Relaxed structures from a DFT study of SiHCH2CHCH2 adsorbed on Si-terminated NiSi2(111)

They can include metastable forms and reference structures, such as a clean host or a free molecule. Learned potentials proposed many of the starting structures, and made any amorphous part.

A slab (C3H6Ni36Si73), relaxed in rev-vdW-DF2 with the first 54 atoms held:
118
Lattice="11.5344 0 0 -5.7672 9.9891 0 0 0 27.5" pbc="T T F"
Si 0 2.22 6
Si 3.845 2.22 6
Si 7.69 2.22 6
Si -1.922 5.55 6
Si 1.922 5.55 6
Si 5.767 5.55 6
Si -3.845 8.879 6
Si 0 8.879 6
Si 3.845 8.879 6
Ni 1.922 1.11 6.785
Ni 5.767 1.11 6.785
Ni 9.612 1.11 6.785
Ni 0 4.44 6.785
Ni 3.845 4.44 6.785
Ni 7.69 4.44 6.785
Ni -1.922 7.769 6.785
Ni 1.922 7.769 6.785
Ni 5.767 7.769 6.785
Si 0 0 7.57
Si 3.845 0 7.57
Si 7.69 0 7.57
Si -1.922 3.33 7.57
Si 1.922 3.33 7.57
Si 5.767 3.33 7.57
Si -3.845 6.659 7.57
Si 0 6.659 7.57
Si 3.845 6.659 7.57
Si 1.922 1.11 9.139
Si 5.767 1.11 9.139
Si 9.612 1.11 9.139
Si 0 4.44 9.139
Si 3.845 4.44 9.139
Si 7.69 4.44 9.139
Si -1.922 7.769 9.139
Si 1.922 7.769 9.139
Si 5.767 7.769 9.139
Ni 0 0 9.924
Ni 3.845 0 9.924
Ni 7.69 0 9.924
Ni -1.922 3.33 9.924
Ni 1.922 3.33 9.924
Ni 5.767 3.33 9.924
Ni -3.845 6.659 9.924
Ni 0 6.659 9.924
Ni 3.845 6.659 9.924
Si 0 2.22 10.709
Si 3.845 2.22 10.709
Si 7.69 2.22 10.709
Si -1.922 5.55 10.709
Si 1.922 5.55 10.709
Si 5.767 5.55 10.709
Si -3.845 8.879 10.709
Si 0 8.879 10.709
Si 3.845 8.879 10.709
Si -1.897 3.296 12.28
Si 1.96 3.31 12.278
Si 5.797 3.313 12.276
Si -3.814 6.637 12.269
Si 0.039 6.653 12.277
Si 3.882 6.668 12.272
Si -5.746 9.956 12.271
Si -1.893 9.977 12.281
Si 1.947 9.982 12.282
Ni 0.03 2.162 13.033
Ni 5.799 5.54 13.042
Ni 1.982 5.557 13.035
Ni 3.883 2.206 13.057
Ni 7.719 2.203 13.078
Ni -1.892 5.53 13.056
Ni -3.818 8.846 13.053
Ni 0.031 8.866 13.074
Ni 3.858 8.887 13.098
Si 0.058 4.401 13.709
Si 1.965 1.075 13.85
Si 7.716 4.425 13.846
Si -1.89 7.752 13.822
Si 5.804 1.092 13.889
Si 9.642 1.114 13.933
Si 3.891 4.425 13.851
Si 1.953 7.756 13.896
Si 5.782 7.758 13.854
Si 0.084 2.13 15.439
Si 3.904 2.209 15.443
Si -1.844 5.485 15.428
Si 2.023 5.534 15.429
Si 5.799 5.524 15.419
Si -3.797 8.816 15.43
Si 7.739 2.211 15.503
Si 0.047 8.871 15.479
Si 3.87 8.896 15.496
Ni 0.161 4.334 15.914
Ni 7.738 4.436 16.134
Ni -1.853 7.707 16.114
Ni 5.785 7.753 16.149
Ni 2.021 1.024 16.15
Ni 5.811 1.088 16.199
Ni 3.919 4.418 16.165
Ni 1.94 7.743 16.218
Ni 9.665 1.159 16.273
Si 1.986 3.272 16.868
Si 5.837 3.324 16.921
Si 0.022 6.444 16.9
Si 3.888 6.633 16.902
Si -5.703 9.98 16.93
Si 1.976 9.975 16.95
Si -1.753 3.525 17.02
Si 7.698 6.612 16.954
Si -1.841 9.928 16.973
Si -2.419 7.89 18.414
C -1.4 4.501 18.702
C -0.501 5.79 18.686
H -2.397 4.753 19.102
H 0.47 5.527 19.142
H -3.41 8.677 19.217
H -0.953 3.767 19.394
C -1.126 6.967 19.461
H -0.341 7.698 19.724
H -1.589 6.638 20.408

A slab (C3H6Ni36Si73), relaxed in rev-vdW-DF2 with the first 54 atoms held:
118
Lattice="11.5344 0 0 -5.7672 9.9891 0 0 0 27.5" pbc="T T F"
Si 0 2.22 6
Si 3.845 2.22 6
Si 7.69 2.22 6
Si -1.922 5.55 6
Si 1.922 5.55 6
Si 5.767 5.55 6
Si -3.845 8.879 6
Si 0 8.879 6
Si 3.845 8.879 6
Ni 1.922 1.11 6.785
Ni 5.767 1.11 6.785
Ni 9.612 1.11 6.785
Ni 0 4.44 6.785
Ni 3.845 4.44 6.785
Ni 7.69 4.44 6.785
Ni -1.922 7.769 6.785
Ni 1.922 7.769 6.785
Ni 5.767 7.769 6.785
Si 0 0 7.57
Si 3.845 0 7.57
Si 7.69 0 7.57
Si -1.922 3.33 7.57
Si 1.922 3.33 7.57
Si 5.767 3.33 7.57
Si -3.845 6.659 7.57
Si 0 6.659 7.57
Si 3.845 6.659 7.57
Si 1.922 1.11 9.139
Si 5.767 1.11 9.139
Si 9.612 1.11 9.139
Si 0 4.44 9.139
Si 3.845 4.44 9.139
Si 7.69 4.44 9.139
Si -1.922 7.769 9.139
Si 1.922 7.769 9.139
Si 5.767 7.769 9.139
Ni 0 0 9.924
Ni 3.845 0 9.924
Ni 7.69 0 9.924
Ni -1.922 3.33 9.924
Ni 1.922 3.33 9.924
Ni 5.767 3.33 9.924
Ni -3.845 6.659 9.924
Ni 0 6.659 9.924
Ni 3.845 6.659 9.924
Si 0 2.22 10.709
Si 3.845 2.22 10.709
Si 7.69 2.22 10.709
Si -1.922 5.55 10.709
Si 1.922 5.55 10.709
Si 5.767 5.55 10.709
Si -3.845 8.879 10.709
Si 0 8.879 10.709
Si 3.845 8.879 10.709
Si -1.907 3.309 12.277
Si 1.967 3.312 12.267
Si 5.798 3.3 12.28
Si -3.832 6.638 12.272
Si 3.912 6.65 12.273
Si 0.027 6.655 12.272
Si -5.737 9.965 12.274
Si -1.905 9.961 12.285
Si 1.954 9.967 12.287
Ni 0.039 2.19 13.04
Ni -1.918 5.548 13.039
Ni 1.996 5.553 13.018
Ni 3.867 2.192 13.055
Ni 7.722 2.195 13.061
Ni 5.814 5.509 13.093
Ni -3.837 8.845 13.08
Ni 0.019 8.859 13.071
Ni 3.896 8.862 13.076
Si 0.04 4.432 13.647
Si 1.966 7.772 13.822
Si 1.954 1.081 13.85
Si 5.797 1.099 13.865
Si 9.651 1.097 13.863
Si 3.887 4.404 13.863
Si 7.737 4.399 13.913
Si 5.789 7.724 13.917
Si -1.909 7.757 13.875
Si 0.054 2.263 15.422
Si -1.926 5.525 15.447
Si 2.055 5.567 15.38
Si 3.889 2.174 15.46
Si 7.734 2.166 15.469
Si 5.858 5.457 15.497
Si -3.847 8.847 15.472
Si 0.026 8.848 15.465
Si 3.925 8.865 15.489
Ni 0.082 4.568 15.831
Ni 1.939 1.096 16.142
Ni 1.991 7.802 16.11
Ni 5.797 1.066 16.168
Ni 9.701 1.126 16.163
Ni 3.894 4.369 16.172
Ni 5.791 7.68 16.243
Ni -1.933 7.755 16.191
Ni 7.801 4.341 16.254
Si 0.03 6.664 16.839
Si 7.763 0.03 16.916
Si 5.813 3.283 16.949
Si 1.83 3.37 16.885
Si -3.801 6.588 16.946
Si -5.726 9.957 16.926
Si -1.913 9.981 16.9
Si -1.621 3.367 16.99
Si 3.817 6.571 17.019
Si 1.822 6.599 18.437
C -0.599 3.679 18.643
C 0.98 3.652 18.63
H -0.938 4.684 18.954
H 1.288 2.757 19.202
C 1.623 4.874 19.322
H -0.963 2.979 19.415
H 1.8 7.657 19.495
H 2.644 4.611 19.652
H 1.047 5.13 20.232

A slab (C3H6Ni36Si73), relaxed in rev-vdW-DF2 with the first 54 atoms held:
118
Lattice="11.5344 0 0 -5.7672 9.9891 0 0 0 27.5" pbc="T T F"
Si 0 2.22 6
Si 3.845 2.22 6
Si 7.69 2.22 6
Si -1.922 5.55 6
Si 1.922 5.55 6
Si 5.767 5.55 6
Si -3.845 8.879 6
Si 0 8.879 6
Si 3.845 8.879 6
Ni 1.922 1.11 6.785
Ni 5.767 1.11 6.785
Ni 9.612 1.11 6.785
Ni 0 4.44 6.785
Ni 3.845 4.44 6.785
Ni 7.69 4.44 6.785
Ni -1.922 7.769 6.785
Ni 1.922 7.769 6.785
Ni 5.767 7.769 6.785
Si 0 0 7.57
Si 3.845 0 7.57
Si 7.69 0 7.57
Si -1.922 3.33 7.57
Si 1.922 3.33 7.57
Si 5.767 3.33 7.57
Si -3.845 6.659 7.57
Si 0 6.659 7.57
Si 3.845 6.659 7.57
Si 1.922 1.11 9.139
Si 5.767 1.11 9.139
Si 9.612 1.11 9.139
Si 0 4.44 9.139
Si 3.845 4.44 9.139
Si 7.69 4.44 9.139
Si -1.922 7.769 9.139
Si 1.922 7.769 9.139
Si 5.767 7.769 9.139
Ni 0 0 9.924
Ni 3.845 0 9.924
Ni 7.69 0 9.924
Ni -1.922 3.33 9.924
Ni 1.922 3.33 9.924
Ni 5.767 3.33 9.924
Ni -3.845 6.659 9.924
Ni 0 6.659 9.924
Ni 3.845 6.659 9.924
Si 0 2.22 10.709
Si 3.845 2.22 10.709
Si 7.69 2.22 10.709
Si -1.922 5.55 10.709
Si 1.922 5.55 10.709
Si 5.767 5.55 10.709
Si -3.845 8.879 10.709
Si 0 8.879 10.709
Si 3.845 8.879 10.709
Si -1.888 3.299 12.275
Si 1.956 3.317 12.275
Si 5.795 3.311 12.28
Si 0.031 6.643 12.266
Si -3.828 6.657 12.274
Si 3.862 6.669 12.275
Si -5.728 9.979 12.28
Si -1.881 9.973 12.278
Si 1.984 9.952 12.279
Ni 7.732 2.163 13.04
Ni -1.889 5.538 13.042
Ni 1.941 5.545 13.05
Ni 5.766 5.562 13.044
Ni 0.056 8.852 13.049
Ni 0.039 2.209 13.053
Ni 3.881 2.201 13.058
Ni -3.806 8.865 13.067
Ni 3.918 8.872 13.139
Si 7.707 4.411 13.689
Si 0.03 4.417 13.85
Si 3.858 4.425 13.839
Si -1.868 7.756 13.823
Si 1.953 1.097 13.865
Si 5.808 1.077 13.858
Si 9.666 1.112 13.935
Si 1.978 7.759 13.88
Si 5.835 7.755 13.946
Si 3.905 2.19 15.442
Si -1.904 5.488 15.408
Si 1.906 5.509 15.431
Si 5.73 5.564 15.437
Si 0.101 8.827 15.434
Si 0.063 2.201 15.456
Si 7.75 2.166 15.458
Si -3.746 8.867 15.455
Si 3.965 8.87 15.553
Ni 7.605 4.383 15.883
Ni 3.826 4.415 16.132
Ni -1.822 7.721 16.104
Ni 5.826 1.04 16.159
Ni 1.995 1.085 16.166
Ni -0.006 4.402 16.156
Ni 2.032 7.741 16.191
Ni 9.685 1.154 16.273
Ni 5.951 7.757 16.314
Si 5.784 3.297 16.844
Si 1.934 3.316 16.908
Si -3.673 6.5 16.874
Si 0.08 6.626 16.904
Si -1.856 9.927 16.885
Si 1.987 9.975 16.934
Si 0.086 0.032 16.977
Si 9.491 3.528 17.046
Si 3.872 6.567 17.023
Si 5.545 7.167 18.534
C 8.095 5.754 18.648
C 8.851 4.369 18.724
H 6.158 4.819 19.024
H 8.172 3.613 19.159
H -2.826 6.504 19.178
C 6.669 5.772 19.257
H -1.82 4.451 19.405
H 5.192 8.206 19.553
H 6.689 5.862 20.357
